Relaxed structures from a DFT study of S on O's site next to a vacancy of Si in SiO2 (P3221)

They can include metastable forms, forms that only their symmetry keeps from distorting, and reference structures, such as a clean host or a free molecule. Many lattices were held, and may come from another functional. Learned potentials proposed many of the starting structures, and made any amorphous part.

A supercell with the defect (95 O, 1 S and 47 Si atoms), relaxed in r2SCAN:
143
Lattice="-12.2981 4.2602 0 -2.4596 -12.7805 0 7.3788 4.2602 10.8321" pbc="T T T"
Si -8.648 -6.301 0.011
Si -6.042 -1.98 0.004
O -4.691 -10.272 0.384
S -13.549 -7.455 0.633
O -9.401 -1.735 0.601
O -4.576 -1.687 0.593
O -7.03 2.485 0.615
O -2.179 -6.105 0.656
O -11.985 2.463 0.685
O -7.237 -6.217 0.769
O -9.821 -6.722 1.034
O -2.154 -2.619 1.026
Si -3.276 -10.392 1.148
O -4.675 -6.773 1.122
O -12.496 -6.314 1.081
O -11.917 -2.242 1.14
O -9.49 1.772 1.125
O -6.993 -2.513 1.209
O -4.607 1.717 1.183
Si -3.512 -2.109 1.737
Si -1.077 -6.354 1.806
Si -8.476 -2.278 1.805
Si -10.923 1.99 1.823
Si -6.058 2 1.816
Si -6.084 -6.536 1.856
Si -11.101 -6.604 1.971
O -1.278 0.989 2.164
O -3.155 -9.422 2.438
O -9.074 -3.649 2.422
O -11.392 0.607 2.488
O -6.624 0.653 2.498
O -4.113 -3.342 2.576
O -3.187 -0.826 2.644
O -11.291 -8.001 2.731
O -6.45 -7.88 2.672
O -1.296 -7.685 2.662
O -5.961 -5.264 2.843
O -1.161 -5.14 2.867
O -5.983 3.172 2.921
O -11.001 -5.349 2.963
O -8.458 -1.169 2.977
O 1.505 -1.195 3.026
Si -2.247 0.331 3.295
Si -2.435 -8.46 3.48
Si -10.03 -4.218 3.599
Si -5.043 -4.17 3.591
Si -0.145 -4.147 3.616
Si -7.558 -0.01 3.637
Si -7.526 -8.53 3.689
Si -9.869 4.136 3.8
O -3.527 -7.442 4.121
O -3.302 1.325 4.072
O -8.48 -7.343 4.231
O -10.935 -3.052 4.235
O -1.004 -2.932 4.219
O 1.452 1.039 4.333
O -8.515 1.091 4.315
O -6.038 -3.163 4.361
O -1.432 -0.382 4.536
O -1.713 -9.242 4.692
O -4.07 -4.902 4.653
O -9.127 -4.865 4.771
O 0.682 -4.856 4.809
O -6.633 -0.636 4.798
O -4.335 3.55 4.944
O -8.987 3.524 5.007
Si -3.595 -6.309 5.273
Si -1.118 -1.757 5.323
Si -8.567 -6.236 5.405
Si 1.273 -6.221 5.425
Si -3.654 2.157 5.421
Si 1.299 2.221 5.422
Si -6.133 -2.005 5.475
Si -8.563 2.073 5.602
O -2.135 -6.131 5.931
O -7.108 -5.948 6.034
O -9.562 -1.717 6.057
O -4.697 -1.677 6.112
O 0.284 -1.59 6.113
O 2.744 2.506 6.087
O -2.255 2.499 6.155
O -4.625 -6.744 6.441
O -2.215 -2.231 6.432
O -7.157 2.077 6.377
O -4.645 1.433 6.515
O 0.306 -6.754 6.61
O 2.611 -2.67 6.64
O -7.127 -2.502 6.643
O 0.27 1.777 6.577
O -7.089 5.984 6.559
Si -6.054 -6.487 7.132
Si -1.197 -6.571 7.167
Si -3.622 -2.131 7.212
Si 3.751 1.936 7.218
Si -1.178 2 7.24
Si 1.193 -2.259 7.272
Si -8.598 -2.236 7.251
Si -5.986 1.682 7.432
O -4.098 4.899 7.745
O -1.681 -7.967 7.819
O 0.544 -3.621 7.834
O 3.208 0.544 7.831
O 3.156 -7.892 7.857
O -4.144 -3.519 7.887
O -1.634 0.594 7.878
O -5.933 -5.382 8.324
O -1.283 -5.422 8.306
O 3.768 -5.38 8.401
O -3.531 -1.096 8.443
O -6.389 0.409 8.387
O -5.773 2.977 8.391
O 3.853 3.002 8.422
O -1.106 3.098 8.421
O 1.357 -1.197 8.485
Si -4.942 4.238 8.946
Si 2.28 -8.582 9.027
Si -5.014 -4.259 9.016
Si -0.345 -4.301 8.991
Si -0.149 4.244 9.017
Si -2.568 0.031 9.064
Si 2.3 -0.015 9.051
Si 4.652 -4.397 9.339
O 3.773 -3.052 9.612
O -5.904 5.365 9.59
O -1.066 5.431 9.612
O 1.248 -7.518 9.659
O -1.254 -3.158 9.678
O -3.489 1.189 9.7
O 1.383 1.166 9.662
O -6.034 -3.194 9.85
O 0.584 -4.987 10.111
O 5.765 3.609 10.145
O -3.913 3.758 10.098
O -4.066 -4.861 10.164
O -1.621 -0.599 10.213
O 3.25 -0.57 10.239
O 0.761 3.654 10.213
Si 1.204 -6.332 10.754
O 4.935 -5.126 10.764
Si 3.737 -1.996 10.828
Si 6.273 2.201 10.774
Si -3.495 2.373 10.803
Si -1.103 6.518 10.799
